Relaxed crystal structures

SrGaSiH (P3m1), relaxed in r2SCAN:
{"group": "P3m1", "cell": {"a": 4.164, "c": 4.987}, "sites": [["Sr", "1a", 0, 0, 0], ["Ga", "1b", "1/3", "2/3", 0.4499], ["Si", "1c", "2/3", "1/3", 0.5525], ["H", "1b", "1/3", "2/3", 0.1006]]}
